Relaxed point defects in Co7Pt (Fm-3m)

Each is one defect in a periodic cell, named by the atoms that it adds and removes. Nearby atoms may have rearranged, and its site needn't be the most stable one. Unless it was free, the lattice is the bulk crystal's, which may come from another functional.

Sn in place of one Co atom (Co55Pt8Sn, net moment 105.9 μB), relaxed in r2SCAN:
64
Lattice="7.1815 0 -7.1815 -7.1815 -7.1815 0 0 7.1815 -7.1815" pbc="T T T"
Co 3.591 1.801 -12.562
Co 1.801 3.591 -12.562
Co 5.38 3.591 -12.562
Co 3.591 5.38 -12.562
Pt 0 0 -10.786
Co 1.801 1.801 -10.772
Co 5.38 1.801 -10.772
Pt 3.591 3.591 -10.772
Co 1.801 5.38 -10.772
Co 5.38 5.38 -10.772
Co 0 -1.792 -8.974
Co -1.792 0 -8.974
Co 1.792 0 -8.974
Co 0 1.792 -8.974
Co 3.591 1.801 -8.983
Co 1.801 3.591 -8.983
Co 5.38 3.591 -8.983
Co 3.591 5.38 -8.983
Pt 0 -3.605 -7.182
Co -1.792 -1.792 -7.182
Co 1.792 -1.792 -7.182
Pt -3.605 0 -7.182
Co 0 0 -7.182
Pt 3.605 0 -7.182
Co -1.792 1.792 -7.182
Co 1.792 1.792 -7.182
Co 5.295 1.886 -7.182
Pt 0 3.605 -7.182
Co 3.591 3.591 -7.182
Co 1.886 5.295 -7.182
Co -3.591 -5.38 -5.38
Co -5.38 -3.591 -5.38
Co -1.801 -3.591 -5.38
Co -3.591 -1.801 -5.38
Co 0 -1.792 -5.389
Co -1.792 0 -5.389
Co 1.792 0 -5.389
Co 0 1.792 -5.389
Co 0 -5.295 -5.295
Co -5.295 0 -5.295
Co 5.295 0 -5.295
Co 0 5.295 -5.295
Co -5.38 -5.38 -3.591
Co -1.801 -5.38 -3.591
Pt -3.591 -3.591 -3.591
Co 0 -3.591 -3.591
Co -5.38 -1.801 -3.591
Co -1.801 -1.801 -3.591
Co -3.591 0 -3.591
Pt 0 0 -3.577
Co 3.591 0 -3.591
Co 0 3.591 -3.591
Co 0 -1.886 -1.886
Co -1.886 0 -1.886
Co 1.886 0 -1.886
Co 0 1.886 -1.886
Co -3.591 -5.38 -1.801
Co -5.38 -3.591 -1.801
Co -1.801 -3.591 -1.801
Co -3.591 -1.801 -1.801
Co -5.295 -5.295 0
Co -3.591 -3.591 0
Co -1.886 -1.886 0
Sn 0 0 0

Sn in place of one Pt atom (Co56Pt7Sn, net moment 107.6 μB), relaxed in r2SCAN:
64
Lattice="7.1815 0 -7.1815 -7.1815 -7.1815 0 0 7.1815 -7.1815" pbc="T T T"
Co 3.594 3.593 -14.355
Co 5.395 5.393 -14.36
Co 0.001 -1.79 -12.57
Co -1.787 -0.001 -12.57
Co 0.005 1.792 -12.572
Co -1.761 -1.763 -10.771
Pt 0.004 0.002 -10.771
Co 3.594 0.009 -10.771
Co -1.791 1.799 -10.771
Co 1.768 1.767 -10.771
Co 0.01 3.593 -10.771
Sn 3.595 3.593 -10.771
Co 7.177 3.592 -10.771
Co 3.594 7.175 -10.771
Co 0.001 -5.387 -8.972
Co 0.001 -1.79 -8.972
Co -5.386 -0.001 -8.971
Co -1.787 -0.001 -8.971
Co 1.794 0.004 -8.97
Co -3.586 1.798 -8.975
Co 0.005 1.792 -8.97
Co -1.791 3.593 -8.976
Co 0.005 5.394 -8.97
Co -1.761 -3.589 -8.945
Co -3.587 -1.762 -8.945
Co 3.594 1.766 -8.945
Co 1.768 3.593 -8.945
Co -1.787 -5.388 -7.183
Pt 0.004 -3.588 -7.18
Co -5.386 -1.789 -7.183
Co -1.787 -1.789 -7.183
Co 1.795 -1.788 -7.178
Co -7.177 0.003 -7.18
Pt -3.586 0.002 -7.18
Co 0.005 0.003 -7.18
Pt 3.595 0.002 -7.18
Co -5.387 1.793 -7.179
Co -1.786 1.793 -7.178
Co 1.795 1.793 -7.182
Pt 0.004 3.593 -7.18
Co 3.594 3.592 -7.188
Co -3.586 -5.383 -5.384
Co -5.381 -3.588 -5.384
Co -1.791 -3.588 -5.384
Co 1.768 -3.589 -5.415
Co -3.586 -1.793 -5.384
Co 0.005 -1.787 -5.39
Co 3.594 -1.762 -5.416
Co -5.387 0.004 -5.39
Co -1.786 0.004 -5.39
Co 1.796 0 -5.389
Co -3.588 1.766 -5.416
Co 0.001 1.794 -5.388
Co -1.761 3.593 -5.416
Co -5.381 -5.383 -3.589
Pt -3.587 -3.589 -3.589
Co -5.381 -1.793 -3.589
Co -1.791 -1.794 -3.589
Co 1.767 -1.763 -3.59
Pt 0.004 0.002 -3.589
Co -1.761 1.767 -3.589
Co -5.381 -3.588 -1.794
Co -3.586 -1.793 -1.794
Co -1.786 0.004 -1.789
